Relaxed crystal structures

BiVO4 (Cc), relaxed in r2SCAN:
{"group": "Cc", "cell": {"a": 11.465, "b": 4.866, "c": 5.67, "beta": 102.65}, "sites": [["Bi", "4a", 0, 0.2747, 0.25], ["V", "4a", 0.2561, 0.2583, 0.0679], ["O", "4a", 0.205, -0.0009, 0.7095], ["O", "4a", 0.8124, 0.98, 0.2945], ["O", "4a", 0.1082, 0.4086, 0.956], ["O", "4a", 0.9048, 0.6019, 0.0412]]}

BiVO4 (P21/m), relaxed in r2SCAN:
{"group": "P2_1/m", "cell": {"a": 6.249, "b": 3.592, "c": 7.274, "beta": 99.77}, "sites": [["Bi", "2e", 0.6114, 0.75, 0.2227], ["V", "2e", 0.1105, 0.25, 0.192], ["O", "2e", 0.929, 0.25, 0.8661], ["O", "2e", 0.255, 0.25, 0.3986], ["O", "2e", 0.8246, 0.25, 0.2409], ["O", "2e", 0.3615, 0.25, 0.0698]]}

BiVO4 (Ama2), relaxed in r2SCAN:
{"group": "Ama2", "cell": {"a": 3.63, "b": 20.47, "c": 4.093}, "sites": [["Bi", "4b", 0.25, 0.1878, 0], ["V", "4b", 0.25, 0.4407, 0.0442], ["O", "4b", 0.25, 0.0399, 0.6291], ["O", "4b", 0.25, 0.247, 0.5548], ["O", "4b", 0.25, 0.3585, 0.141], ["O", "4b", 0.25, 0.4395, 0.6514]]}

BiVO4 (P21/m), relaxed in r2SCAN:
{"group": "P2_1/m", "cell": {"a": 4.105, "b": 3.618, "c": 10.259, "beta": 96.24}, "sites": [["Bi", "2e", 0.7549, 0.75, 0.3748], ["V", "2e", 0.1397, 0.25, 0.115], ["O", "2e", 0.0306, 0.75, 0.0794], ["O", "2e", 0.7574, 0.25, 0.508], ["O", "2e", 0.0905, 0.25, 0.2803], ["O", "2e", 0.5312, 0.25, 0.1176]]}

BiVO4 (P21/c), relaxed in r2SCAN:
{"group": "P2_1/c", "cell": {"a": 7.122, "b": 5.273, "c": 8.521, "beta": 105.49}, "sites": [["Bi", "4e", 0.3544, 0.7481, 0.1259], ["V", "4e", 0.1679, 0.2559, 0.3352], ["O", "4e", 0.177, 0.2144, 0.0276], ["O", "4e", 0.0258, 0.546, 0.2393], ["O", "4e", 0.3864, 0.4819, 0.3307], ["O", "4e", 0.3576, 0.0129, 0.3424]]}

BiVO4 (Cmce), relaxed in r2SCAN:
{"group": "Cmce", "cell": {"a": 8.486, "b": 13.221, "c": 5.034}, "sites": [["Bi", "8e", 0.25, 0.1603, 0.25], ["V", "8f", 0, 0.9121, 0.1802], ["O", "8e", 0.25, 0.333, 0.25], ["O", "8f", 0, 0.8091, -0.0208], ["O", "8d", 0.1382, 0, 0], ["O", "8f", 0, 0.9018, 0.5122]]}

BiVO4 (P21/c), relaxed in r2SCAN:
{"group": "P2_1/c", "cell": {"a": 8.21, "b": 5.224, "c": 9.937, "beta": 120.14}, "sites": [["Bi", "4e", 0.2124, 0.2782, 0.03], ["V", "4e", 0.282, 0.7355, 0.8044], ["O", "4e", 0.1542, 0.001, 0.332], ["O", "4e", 0.1571, 0.8189, 0.6102], ["O", "4e", 0.3041, -0.0045, 0.9092], ["O", "4e", 0.4959, 0.6077, 0.8463]]}

BiVO4 (C2/c), relaxed in r2SCAN:
{"group": "C2/c", "cell": {"a": 5.344, "b": 5.403, "c": 20.565, "beta": 97.35}, "sites": [["Bi", "8f", 0.2234, 0.7051, 0.1869], ["V", "8f", 0.1262, 0.183, 0.0571], ["O", "8f", 0.3883, 0.3791, 0.0411], ["O", "8f", 0.1844, 0.1284, 0.1409], ["O", "8f", 0.8962, 0.3791, 0.0556], ["O", "4e", 0, 0.4277, 0.25], ["O", "4e", 0, 0.9265, 0.25]]}

BiVO4 (C2), relaxed in r2SCAN:
{"group": "C2", "cell": {"a": 5.387, "b": 5.407, "c": 16.314, "beta": 98.94}, "sites": [["Bi", "4c", 0.4235, 0.32, 0.3359], ["Bi", "2b", 0, 0.3191, 0.5], ["V", "2a", 0, 0.1081, 0], ["V", "4c", 0.8563, 0.3397, 0.1481], ["O", "4c", 0.7622, 0.2986, 0.0119], ["O", "4c", 0.0599, 0.0532, 0.1157], ["O", "4c", 0.0665, 0.5508, 0.138], ["O", "4c", 0.8749, 0.3117, 0.249], ["O", "4c", 0.2053, 0.0688, 0.4054], ["O", "4c", 0.2054, 0.5689, 0.4058]]}
